Relaxed structures: Pbcn W2C(010) on Imma MgB7(011)

3 cells of W2C(010) on 2 of MgB7(011), with [101] along [1-11]; the film is strained by +4.5% and +2.5% in the plane and −3.4% along its normal. The learned potential PET-MAD placed the film on the substrate, for up to three pairs of terminations. DFT then relaxed up to 6 Å on each side of the interface, with the rest of the substrate held and the rest of the film rigid, and the same atoms of each slab alone.

The interface (168 B, 24 C, 24 Mg and 48 W atoms), relaxed in r2SCAN+rVV10:
264
Lattice="-2.9772 6.5951 0 -8.9317 -6.5951 0 0 0 43.2" pbc="T T F"
B -6.804 -4.416 6.863
B -10.309 0.401 6.907
B -7.551 0.41 6.908
B -4.354 0.401 6.907
B -1.597 0.41 6.908
B -8.08 2.177 6.857
B -3.826 2.179 6.863
B -2.126 2.177 6.857
Mg -5.931 -2.177 7.006
Mg -2.954 4.418 7.006
B -8.934 -0.608 7.148
B -2.979 -0.608 7.148
B -8.931 -6.306 7.438
B -5.954 0.289 7.438
B -9.841 -3.606 7.834
B -8.021 -3.606 7.833
B -8.931 1.001 7.783
B -2.976 1.001 7.783
B -6.864 2.989 7.834
B -5.044 2.99 7.833
B -8.93 -2.066 8.073
B -2.975 -2.066 8.073
B -8.932 -4.876 8.656
B -5.955 1.719 8.656
B -10.38 -2.499 9.116
B -7.48 -2.501 9.113
B -4.426 -2.499 9.116
B -4.503 4.094 9.113
B -5.954 -1.728 9.249
Mg -10.445 -0.088 9.206
Mg -7.42 -0.091 9.205
Mg -4.491 -0.089 9.206
Mg -1.465 -0.091 9.205
B -2.977 4.867 9.249
B -7.465 -4.229 9.501
B -8.931 1.473 9.548
B -2.977 1.473 9.548
B -7.421 2.367 9.503
B -4.488 2.366 9.501
B -1.466 2.367 9.503
B -8.931 -1.788 9.921
B -2.976 -1.788 9.921
B -8.931 -4.616 10.496
B -5.954 1.979 10.496
B -9.85 -3.074 10.768
B -8.012 -3.074 10.767
B -5.955 -1.039 10.85
B -8.932 -0.208 10.809
B -2.978 -0.208 10.809
B -6.872 3.521 10.768
B -5.034 3.521 10.767
B -2.977 5.556 10.85
B -8.932 -5.957 11.583
B -5.954 0.638 11.583
B -10.438 -0.431 11.705
B -7.426 -0.431 11.705
B -4.483 -0.431 11.705
B -1.471 -0.431 11.705
Mg -8.932 1.877 11.759
Mg -2.977 1.877 11.759
B -6.881 -2.19 11.855
B -5.028 -2.19 11.855
B -3.904 4.406 11.855
B -2.05 4.406 11.855
B -10.982 0.485 13.125
B -6.881 0.485 13.125
B -5.027 0.485 13.125
B -0.927 0.485 13.125
Mg -8.932 -3.581 13.222
Mg -5.955 3.014 13.222
B -10.438 -1.274 13.275
B -7.426 -1.274 13.275
B -4.483 -1.274 13.275
B -4.448 5.321 13.275
B -5.955 -2.342 13.397
B -2.977 4.253 13.397
B -8.932 -1.445 14.133
B -2.977 -1.445 14.133
B -5.954 -0.657 14.145
B -2.977 5.938 14.145
B -9.859 1.345 14.233
B -8.005 1.345 14.233
B -3.904 1.345 14.233
B -2.05 1.345 14.233
B -5.954 -3.718 14.466
B -2.977 2.877 14.466
B -8.932 0.075 15.087
B -2.977 0.075 15.087
B -7.426 -4.1 15.471
B -8.932 -3.226 15.517
B -7.461 2.495 15.471
B -4.448 2.495 15.471
B -1.506 2.495 15.471
B -5.955 3.369 15.517
Mg -10.42 -1.667 15.685
Mg -7.443 -1.667 15.685
Mg -4.466 -1.667 15.685
Mg -4.466 4.928 15.685
B -5.954 -0.108 15.854
B -10.403 0.765 15.9
B -7.461 0.765 15.9
B -4.448 0.765 15.9
B -1.506 0.765 15.9
B -2.977 6.487 15.854
B -5.955 -3.41 16.284
B -2.977 3.185 16.284
B -8.932 0.383 16.905
B -2.977 0.383 16.905
B -6.881 -4.68 17.138
B -8.005 1.915 17.138
B -3.904 1.915 17.138
B -2.05 1.915 17.138
B -8.932 -2.678 17.226
B -5.955 -1.889 17.238
B -5.955 3.917 17.226
B -2.977 4.706 17.238
B -8.932 -0.993 17.974
B -2.977 -0.993 17.974
Mg -8.932 -6.348 18.149
B -10.403 -2.061 18.096
B -7.461 -2.061 18.096
B -4.448 -2.061 18.096
Mg -5.955 0.247 18.149
B -4.483 4.534 18.096
B -9.859 -3.82 18.246
B -8.005 -3.82 18.246
B -6.881 2.775 18.246
B -5.028 2.775 18.246
B -9.859 -1.145 19.516
B -8.005 -1.145 19.516
B -3.904 -1.145 19.516
B -2.05 -1.145 19.516
Mg -8.932 1.383 19.612
Mg -2.977 1.383 19.612
B -10.403 -2.904 19.666
B -7.461 -2.904 19.666
B -4.448 -2.904 19.666
B -4.483 3.691 19.666
B -8.932 -3.972 19.787
B -5.955 2.623 19.787
B -5.965 -3.068 20.518
B -8.939 -2.314 20.531
B -2.959 3.542 20.54
B -5.95 4.316 20.538
B -10.983 -0.271 20.627
B -6.891 -0.264 20.564
B -5.031 -0.259 20.568
B -0.936 -0.27 20.67
B -5.968 1.259 20.805
B -8.927 -5.331 20.893
B -5.966 -1.534 21.409
B -2.957 5.051 21.485
B -7.447 0.886 21.801
B -4.506 0.883 21.817
B -10.409 0.859 21.868
B -8.93 1.738 21.894
B -1.453 0.859 21.965
B -2.981 1.689 22.049
Mg -7.476 -3.313 22.08
Mg -4.481 -3.265 22.053
Mg -4.44 3.331 22.104
B -8.933 -1.701 22.212
B -7.445 -0.837 22.219
B -4.491 -0.833 22.221
Mg -1.534 3.328 22.249
B -2.967 -1.716 22.252
B -10.409 -0.866 22.277
B -1.437 -0.868 22.363
B -5.996 1.584 22.598
B -8.884 -5.081 22.726
B -5.977 -1.24 23.16
B -2.882 5.317 23.32
B -6.892 0.316 23.447
B -5.144 0.306 23.394
B -10.902 0.25 23.535
B -5.915 -4.366 23.608
B -0.771 0.251 23.591
B -5.986 3.129 23.613
B -8.918 -3.642 23.793
B -3.138 2.321 23.789
B -5.938 -2.617 24.176
B -7.481 3.006 24.439
B -3.068 3.955 24.419
B -7.264 -3.68 24.456
Mg -8.16 -1.424 24.497
Mg -3.533 -1.224 24.459
B -4.5 1.272 24.565
B -4.545 3.099 24.576
B -7.919 1.199 24.731
B -1.536 2.571 24.65
B -9.845 1.208 24.765
B -1.334 0.781 25.136
C -7.31 2.236 25.89
C -2.286 -0.154 25.994
C -9.386 -2.164 26.101
W -3.259 1.78 26.125
W -8.519 -4.088 26.187
W -10.472 -0.484 26.178
W -6.144 0.365 26.227
W -4.274 4.626 26.332
W -5.493 -2.576 26.368
W -8.731 1.239 27.226
C -6.924 -3.474 27.509
W -3.692 -0.833 27.489
C -4.779 1.08 27.509
W -5.998 2.951 27.483
W -8.026 -1.554 27.592
W -1.044 0.682 27.603
W -1.731 3.606 27.615
C -2.874 5.437 27.575
C -3.378 -2.273 29.027
C -8.343 0.017 28.956
W -6.192 0.368 29.005
W -8.195 -4.027 29.104
W -5.558 -2.732 29.108
W -10.445 -0.486 29.072
W -3.508 1.678 29.067
C -1.384 2.127 29.092
W -4.189 4.734 29.124
W -6.03 2.778 30.445
C -7.813 -5.561 30.491
W -8.021 -1.551 30.463
C -5.857 -1.152 30.457
W -3.708 -0.747 30.453
W -1.043 0.624 30.522
W -8.644 1.431 30.468
C -3.881 3.192 30.5
W -1.718 3.626 30.516
W -8.197 -4.139 32.027
W -5.485 -2.599 32.028
C -9.322 -2.27 32.004
W -10.447 -0.401 32.028
C -2.376 -0.071 32.004
W -6.212 0.258 32.027
W -3.5 1.797 32.028
C -7.338 2.127 32.004
W -4.228 4.655 32.027
C -6.841 -3.371 33.447
W -7.974 -1.484 33.411
W -3.726 -0.86 33.408
W -1.027 0.714 33.411
C -4.856 1.026 33.447
W -8.688 1.339 33.408
W -5.989 2.912 33.411
W -1.741 3.537 33.408
C -2.871 5.422 33.447
W -8.147 -3.969 35.011
W -5.529 -2.779 35.014
C -3.365 -2.271 34.965
W -10.491 -0.581 35.014
C -8.327 -0.072 34.965
W -6.162 0.428 35.011
W -3.544 1.618 35.014
C -1.381 2.126 34.965
W -4.177 4.825 35.011
W -7.813 -1.659 36.145
W -3.877 -0.692 36.148
W -0.866 0.539 36.145
W -8.839 1.507 36.148
W -5.828 2.738 36.145
W -1.893 3.705 36.148
C -7.832 -5.57 36.445
C -5.847 -1.173 36.445
C -3.863 3.224 36.445

The strained slab of Pbcn W2C(010) alone (24 C and 48 W atoms), relaxed in r2SCAN+rVV10:
72
Lattice="-2.9772 6.5951 0 -8.9317 -6.5951 0 0 0 24" pbc="T T F"
C -9.391 -2.204 6.785
C -2.444 -0.005 6.785
C -7.406 2.193 6.785
W -8.453 -4.009 7.107
W -5.366 -2.596 7.106
W -10.328 -0.398 7.106
W -6.468 0.387 7.107
W -3.382 1.801 7.106
W -4.483 4.784 7.107
C -6.909 -3.302 8.217
W -8.004 -1.386 8.214
W -3.831 -0.823 8.214
W -1.057 0.813 8.214
C -4.925 1.095 8.217
W -8.793 1.376 8.214
W -6.019 3.011 8.214
W -1.847 3.574 8.214
C -2.94 5.491 8.217
W -8.168 -3.963 9.813
W -5.651 -2.641 9.813
C -3.436 -2.203 9.767
W -10.614 -0.443 9.813
C -8.398 -0.005 9.767
W -6.183 0.434 9.813
W -3.667 1.756 9.813
C -1.452 2.194 9.767
W -4.198 4.83 9.813
C -7.902 -5.501 11.226
W -8.077 -1.502 11.219
C -5.917 -1.104 11.226
W -3.757 -0.706 11.218
W -1.13 0.697 11.219
W -8.719 1.492 11.218
W -6.093 2.895 11.219
C -3.932 3.293 11.226
W -1.772 3.691 11.219
C -9.391 -2.203 12.74
C -2.444 -0.004 12.74
C -7.406 2.194 12.74
W -8.266 -4.072 12.764
W -5.554 -2.532 12.765
W -10.516 -0.334 12.765
W -6.281 0.325 12.764
W -3.569 1.865 12.765
W -4.296 4.722 12.764
W -8.042 -1.417 14.148
W -3.795 -0.792 14.144
W -1.095 0.781 14.148
W -8.757 1.406 14.144
W -6.057 2.98 14.148
W -1.81 3.604 14.144
C -6.909 -3.304 14.184
C -4.924 1.093 14.184
C -2.939 5.49 14.184
W -8.215 -3.902 15.748
C -3.434 -2.203 15.702
C -8.396 -0.005 15.702
W -6.231 0.495 15.748
C -1.449 2.193 15.702
W -4.246 4.892 15.748
W -5.598 -2.712 15.75
W -10.56 -0.514 15.75
W -3.613 1.685 15.75
W -7.881 -1.592 16.881
W -3.946 -0.624 16.885
W -0.935 0.606 16.881
W -8.908 1.574 16.885
W -5.897 2.805 16.881
W -1.961 3.772 16.885
C -7.901 -5.503 17.182
C -5.916 -1.106 17.182
C -3.931 3.291 17.182

The interface (168 B, 24 C, 24 Mg and 48 W atoms), relaxed in r2SCAN+rVV10:
264
Lattice="-2.9772 6.5951 0 -8.9317 -6.5951 0 0 0 43.2" pbc="T T F"
B -6.804 -4.416 6.778
B -10.309 0.401 6.822
B -7.551 0.41 6.823
B -4.354 0.401 6.822
B -1.597 0.41 6.823
B -8.08 2.177 6.772
B -3.826 2.179 6.778
B -2.126 2.177 6.772
Mg -5.931 -2.177 6.921
Mg -2.954 4.418 6.921
B -8.934 -0.608 7.063
B -2.979 -0.608 7.063
B -8.931 -6.306 7.353
B -5.954 0.289 7.353
B -9.841 -3.606 7.749
B -8.021 -3.606 7.748
B -8.931 1.001 7.698
B -2.976 1.001 7.698
B -6.864 2.989 7.749
B -5.044 2.99 7.748
B -8.93 -2.066 7.988
B -2.975 -2.066 7.988
B -8.932 -4.876 8.571
B -5.955 1.719 8.571
B -10.38 -2.499 9.031
B -7.48 -2.501 9.028
B -4.426 -2.499 9.031
B -4.503 4.094 9.028
Mg -10.445 -0.088 9.121
Mg -7.42 -0.091 9.12
Mg -4.491 -0.089 9.121
Mg -1.465 -0.091 9.12
B -5.954 -1.728 9.164
B -2.977 4.867 9.164
B -7.465 -4.229 9.416
B -7.421 2.367 9.418
B -4.488 2.366 9.416
B -1.466 2.367 9.418
B -8.931 1.473 9.463
B -2.977 1.473 9.463
B -8.931 -1.788 9.836
B -2.976 -1.788 9.836
B -8.931 -4.616 10.411
B -5.954 1.979 10.411
B -9.85 -3.074 10.684
B -8.012 -3.074 10.682
B -8.932 -0.208 10.724
B -2.978 -0.208 10.724
B -6.872 3.521 10.684
B -5.034 3.521 10.682
B -5.955 -1.039 10.765
B -2.977 5.556 10.765
B -8.932 -5.957 11.498
B -5.954 0.638 11.498
B -10.438 -0.431 11.62
B -7.426 -0.431 11.62
B -4.483 -0.431 11.62
B -1.471 -0.431 11.62
Mg -8.932 1.877 11.674
Mg -2.977 1.877 11.674
B -6.881 -2.19 11.77
B -5.028 -2.19 11.77
B -3.904 4.406 11.77
B -2.05 4.406 11.77
B -10.982 0.485 13.04
B -6.881 0.485 13.04
B -5.027 0.485 13.04
B -0.927 0.485 13.04
Mg -8.932 -3.581 13.137
Mg -5.955 3.014 13.137
B -10.438 -1.274 13.19
B -7.426 -1.274 13.19
B -4.483 -1.274 13.19
B -4.448 5.321 13.19
B -5.955 -2.342 13.312
B -2.977 4.253 13.312
B -8.932 -1.445 14.048
B -2.977 -1.445 14.048
B -5.954 -0.657 14.06
B -9.859 1.345 14.148
B -8.005 1.345 14.148
B -3.904 1.345 14.148
B -2.05 1.345 14.148
B -2.977 5.938 14.06
B -5.954 -3.718 14.381
B -2.977 2.877 14.381
B -8.932 0.075 15.002
B -2.977 0.075 15.002
B -7.426 -4.1 15.386
B -8.932 -3.226 15.432
B -7.461 2.495 15.386
B -4.448 2.495 15.386
B -1.506 2.495 15.386
B -5.955 3.369 15.432
Mg -10.42 -1.667 15.6
Mg -7.443 -1.667 15.6
Mg -4.466 -1.667 15.6
Mg -4.466 4.928 15.6
B -5.954 -0.108 15.769
B -10.403 0.765 15.815
B -7.461 0.765 15.815
B -4.448 0.765 15.815
B -1.506 0.765 15.815
B -2.977 6.487 15.769
B -5.955 -3.41 16.199
B -2.977 3.185 16.199
B -8.932 0.383 16.82
B -2.977 0.383 16.82
B -6.881 -4.68 17.053
B -8.932 -2.678 17.141
B -8.005 1.915 17.053
B -3.904 1.915 17.053
B -2.05 1.915 17.053
B -5.955 3.917 17.141
B -5.955 -1.889 17.153
B -2.977 4.706 17.153
B -8.932 -0.993 17.889
B -2.977 -0.993 17.889
B -10.403 -2.061 18.011
B -7.461 -2.061 18.011
B -4.448 -2.061 18.011
B -4.483 4.534 18.011
Mg -8.932 -6.348 18.064
Mg -5.955 0.247 18.064
B -9.859 -3.82 18.161
B -8.005 -3.82 18.161
B -6.881 2.775 18.161
B -5.028 2.775 18.161
B -9.859 -1.145 19.431
B -8.005 -1.145 19.431
B -3.904 -1.145 19.431
B -2.05 -1.145 19.431
Mg -8.932 1.383 19.527
Mg -2.977 1.383 19.527
B -10.403 -2.904 19.581
B -7.461 -2.904 19.581
B -4.448 -2.904 19.581
B -4.483 3.691 19.581
B -8.932 -3.972 19.702
B -5.955 2.623 19.702
B -5.958 -3.078 20.436
B -8.933 -2.306 20.449
B -5.954 4.297 20.439
B -6.875 -0.278 20.497
B -5.023 -0.257 20.478
B -2.967 3.519 20.468
B -10.998 -0.276 20.563
B -0.935 -0.268 20.566
B -5.959 1.258 20.736
B -8.935 -5.328 20.812
B -5.943 -1.551 21.321
B -2.98 5.048 21.409
B -4.476 0.902 21.723
B -10.453 0.86 21.822
B -7.419 0.859 21.751
B -1.481 0.887 21.822
B -8.934 1.696 21.831
B -2.964 1.789 21.835
Mg -7.454 -3.314 22.03
Mg -4.471 -3.295 22.008
Mg -10.416 -3.243 22.119
B -8.925 -1.658 22.13
B -2.981 -1.709 22.094
B -4.473 -0.836 22.095
Mg -4.456 3.347 22.058
B -10.458 -0.855 22.237
B -7.389 -0.863 22.167
B -1.479 -0.856 22.227
B -5.95 1.558 22.543
B -8.951 -5.066 22.692
B -5.894 -1.274 23.094
B -5.026 0.305 23.335
B -2.991 5.338 23.266
B -6.804 0.255 23.39
B -11.028 0.25 23.499
B -0.99 0.268 23.497
B -8.891 2.178 23.54
B -3.001 2.34 23.608
B -5.964 3.023 23.602
B -8.887 -3.615 23.767
B -5.826 -2.712 24.082
Mg -3.484 -1.249 24.239
B -7.45 2.801 24.44
B -4.448 2.923 24.448
B -3.018 3.992 24.382
B -7.223 -3.656 24.466
Mg -8.387 -1.468 24.454
B -7.908 1.071 24.523
B -4.016 1.134 24.458
B -9.908 1.11 24.617
B -2.17 1.112 24.63
B -1.524 2.907 24.643
C -8.741 0.336 25.801
C -1.636 1.941 25.985
W -8.422 -4.178 26.176
W -5.693 -2.495 26.233
C -3.599 -2.068 26.214
W -6.652 0.44 26.212
W -4.513 4.428 26.232
W -10.733 -0.129 26.278
W -3.752 1.884 26.421
W -1.851 3.721 27.3
W -8.281 -1.4 27.46
C -3.222 5.444 27.527
C -7.154 -3.267 27.561
C -5.201 1.061 27.632
W -6.326 2.916 27.616
W -4.075 -0.734 27.718
W -1.251 0.734 27.689
W -8.983 1.493 27.667
C -9.644 -2.192 28.982
W -8.506 -3.982 29.077
W -5.825 -2.552 29.104
W -10.798 -0.4 29.099
C -2.67 -0.018 29.099
W -6.484 0.397 29.135
C -7.645 2.235 29.129
W -4.508 4.78 29.093
W -3.829 1.782 29.169
W -8.317 -1.447 30.496
W -9.005 1.463 30.54
W -2.031 3.665 30.518
C -8.152 -5.482 30.568
C -6.173 -1.109 30.608
W -4.033 -0.718 30.574
W -1.344 0.738 30.555
W -6.276 2.932 30.557
C -4.156 3.324 30.602
C -3.676 -2.192 32.036
C -8.638 0.006 32.036
C -1.691 2.205 32.036
W -8.482 -3.992 32.053
W -5.814 -2.594 32.054
W -10.777 -0.396 32.054
W -6.498 0.405 32.053
W -3.83 1.803 32.054
W -4.513 4.801 32.053
C -7.151 -3.292 33.511
W -8.288 -1.447 33.525
W -4.031 -0.743 33.528
W -1.341 0.752 33.525
C -5.167 1.104 33.511
W -8.993 1.455 33.528
W -6.303 2.95 33.525
W -2.046 3.654 33.528
C -3.182 5.501 33.511
W -8.495 -3.98 35.006
W -5.806 -2.609 35.006
C -9.63 -2.193 35.042
W -10.768 -0.41 35.006
C -2.683 0.005 35.042
W -6.51 0.417 35.006
W -3.821 1.788 35.006
C -7.645 2.204 35.042
W -4.525 4.813 35.006
W -8.133 -1.249 36.248
W -4.176 -0.935 36.25
W -1.186 0.95 36.248
W -9.138 1.264 36.25
W -6.149 3.148 36.248
W -2.191 3.462 36.25
C -8.14 -5.492 36.544
C -6.155 -1.096 36.544
C -4.17 3.301 36.544

The strained slab of Pbcn W2C(010) alone (24 C and 48 W atoms), relaxed in r2SCAN+rVV10:
72
Lattice="-2.9772 6.5951 0 -8.9317 -6.5951 0 0 0 24" pbc="T T F"
C -3.776 -2.228 6.719
C -8.738 -0.03 6.719
C -1.791 2.169 6.719
W -8.745 -4.295 7.025
W -5.754 -2.36 7.024
W -10.716 -0.162 7.025
W -6.759 0.103 7.024
W -3.77 2.036 7.024
W -4.775 4.499 7.024
C -7.249 -3.327 8.221
C -5.264 1.07 8.221
C -3.279 5.466 8.221
W -8.374 -1.53 8.272
W -4.14 -0.727 8.271
W -1.427 0.667 8.271
W -9.102 1.471 8.271
W -6.389 2.866 8.272
W -2.156 3.668 8.272
W -8.57 -4.027 9.778
W -5.928 -2.628 9.778
C -9.731 -2.228 9.768
W -10.89 -0.429 9.778
C -2.784 -0.03 9.768
W -6.586 0.37 9.778
W -3.943 1.769 9.778
C -7.746 2.169 9.768
W -4.601 4.766 9.778
W -8.382 -1.502 11.229
W -4.133 -0.756 11.229
W -1.435 0.697 11.229
W -9.095 1.442 11.228
W -6.397 2.895 11.229
W -2.148 3.641 11.229
C -8.242 -5.527 11.266
C -6.257 -1.13 11.266
C -4.272 3.267 11.266
W -8.583 -4.027 12.731
W -5.915 -2.629 12.732
C -3.777 -2.227 12.714
W -10.877 -0.43 12.732
C -8.739 -0.028 12.714
W -6.598 0.37 12.731
W -3.93 1.768 12.732
C -1.792 2.17 12.714
W -4.613 4.767 12.731
C -7.252 -3.327 14.189
W -8.388 -1.481 14.203
W -4.132 -0.777 14.206
W -1.441 0.717 14.203
C -5.267 1.07 14.189
W -9.094 1.421 14.206
W -6.403 2.915 14.203
W -2.147 3.619 14.206
C -3.282 5.467 14.189
W -8.595 -4.015 15.684
W -5.906 -2.643 15.684
C -9.73 -2.228 15.72
W -10.868 -0.445 15.684
C -2.783 -0.029 15.72
W -6.611 0.382 15.684
W -3.921 1.753 15.684
C -7.745 2.169 15.72
W -4.626 4.779 15.684
W -8.234 -1.283 16.926
W -4.276 -0.969 16.928
W -1.287 0.915 16.926
W -9.238 1.229 16.928
W -6.249 3.114 16.926
W -2.291 3.428 16.928
C -8.24 -5.527 17.222
C -6.255 -1.13 17.222
C -4.27 3.267 17.222
